Relaxed surfaces of La12PtSe5Bi6 (C2/m)

Miller indices refer to the conventional cell with roughly a = 7.8 Å, b = 13.5 Å, c = 15.4 Å, beta = 109.7°. A slab's termination, or an adsorbate's site, needn't be the most stable one. Unless it was free, the lattice is the bulk crystal's, which may come from another functional.

A (132) slab (18 Bi, 36 La, 3 Pt and 15 Se atoms), relaxed in RPBE:
72
Lattice="13.7131 0 0 -4.5739 18.1992 0 0 0 22.3886" pbc="T T F"
Bi 3.427 3.404 7.683
Bi 7.968 3.39 7.742
Bi 12.599 3.391 7.745
Bi -1.146 12.483 7.724
Bi 3.402 12.515 7.734
Bi 8.025 12.514 7.739
La 1.149 5.795 8.031
La 5.705 5.794 8.028
La 10.284 5.787 8.027
Se -1.148 7.961 7.966
Se 3.435 7.98 7.983
Se 7.993 7.976 7.969
La 5.712 14.839 8.043
La -3.38 14.895 8.024
La 1.093 14.893 8.021
Se 3.418 17.047 8.022
Se 8.005 17.048 8.024
La 1.191 1.031 8.159
La 5.664 1.03 8.159
La 1.137 10.147 8.223
La 10.29 10.141 8.224
La 5.71 10.173 8.213
Pt -1.146 17.108 8.265
La 10.284 1.076 8.443
Se 1.139 1.147 11.195
Se 5.717 1.148 11.194
Pt 10.284 1.148 11.194
La 3.428 3.337 11.223
La 8.029 3.314 11.184
La 12.538 3.313 11.185
Bi 1.128 5.719 11.186
Bi 5.725 5.722 11.183
Bi 10.284 5.741 11.182
La -1.141 8.125 11.175
La 3.421 8.124 11.186
La 7.999 8.122 11.176
Se 1.141 10.247 11.194
Se 5.71 10.239 11.188
Se 10.284 10.256 11.2
La -1.14 12.37 11.202
La 3.423 12.369 11.213
La 7.995 12.373 11.213
Bi -3.444 14.773 11.205
Bi 1.153 14.776 11.203
Bi 5.71 14.754 11.206
La -1.146 17.158 11.166
La 3.457 17.182 11.204
La 7.965 17.18 11.205
La 10.284 1.219 13.946
Pt 3.427 3.387 14.124
La 1.191 1.265 14.23
La 5.664 1.264 14.23
La 1.144 10.348 14.165
La 10.284 10.321 14.175
La 5.705 10.354 14.164
La 10.282 5.656 14.345
Se 7.989 3.447 14.365
Se 12.577 3.447 14.367
La 1.189 5.602 14.368
La 5.661 5.599 14.365
Se -1.154 12.514 14.406
Se 3.429 12.534 14.423
Se 8.001 12.519 14.419
La -3.424 14.701 14.36
La 1.132 14.7 14.358
La 5.711 14.708 14.362
Bi 7.97 7.981 14.65
Bi 3.395 17.104 14.644
Bi 8.026 17.104 14.646
Bi -1.12 7.979 14.654
Bi 3.427 8.011 14.665
Bi -1.146 17.091 14.705

A (132) slab with N added as an adsorbate (18 Bi, 36 La, 1 N, 3 Pt and 15 Se atoms), relaxed in RPBE with the first 48 atoms held:
73
Lattice="13.7131 0 0 -4.5739 18.1992 0 0 0 22.3886" pbc="T T F"
Bi 3.427 3.404 6.433
Bi 7.968 3.39 6.492
Bi 12.599 3.391 6.495
Bi -1.146 12.483 6.474
Bi 3.402 12.515 6.484
Bi 8.025 12.514 6.489
Se -1.148 7.961 6.716
Se 3.435 7.98 6.733
Se 7.993 7.976 6.719
La 1.149 5.795 6.781
La 5.705 5.794 6.778
La 10.284 5.787 6.777
La 5.712 14.839 6.793
La -3.38 14.895 6.774
La 1.093 14.893 6.771
Se 3.418 17.047 6.772
Se 8.005 17.048 6.774
La 1.191 1.031 6.909
La 5.664 1.03 6.909
La 1.137 10.147 6.973
La 10.29 10.141 6.974
La 5.71 10.173 6.963
Pt -1.146 17.108 7.015
La 10.284 1.076 7.193
Se 1.139 1.147 9.945
Se 5.717 1.148 9.944
Pt 10.284 1.148 9.944
La 8.029 3.314 9.934
La 12.538 3.313 9.935
Bi 1.128 5.719 9.936
Bi 5.725 5.722 9.933
Bi 10.284 5.741 9.932
La -1.141 8.125 9.925
La 3.421 8.124 9.936
La 7.999 8.122 9.926
Se 1.141 10.247 9.944
Se 5.71 10.239 9.938
La -1.146 17.158 9.916
La 3.428 3.337 9.973
Se 10.284 10.256 9.95
La -1.14 12.37 9.952
La 3.423 12.369 9.963
La 7.995 12.373 9.963
Bi -3.444 14.773 9.955
Bi 1.153 14.776 9.953
Bi 5.71 14.754 9.956
La 3.457 17.182 9.954
La 7.965 17.18 9.955
La 10.239 1.169 12.699
Pt 3.766 3.391 12.857
La 1.12 10.327 12.93
La 5.661 10.34 12.919
La 10.265 10.349 12.926
La 5.686 1.283 13.003
Se 12.305 3.447 13.027
Se 8.05 3.441 13.111
La 5.672 5.554 13.106
La 10.236 5.708 13.105
La -3.456 14.713 13.12
La 1.094 14.695 13.108
La 5.686 14.667 13.117
La 1.087 1.417 13.185
Se -1.174 12.523 13.154
Se 3.385 12.514 13.171
Se 7.97 12.509 13.171
La 1.091 5.436 13.276
Bi -1.189 8.031 13.422
Bi 3.4 7.98 13.39
Bi 7.949 8.026 13.376
Bi 3.383 17.046 13.368
Bi 7.944 17.037 13.412
Bi -1.171 17.106 13.419
N 1.904 3.405 13.711
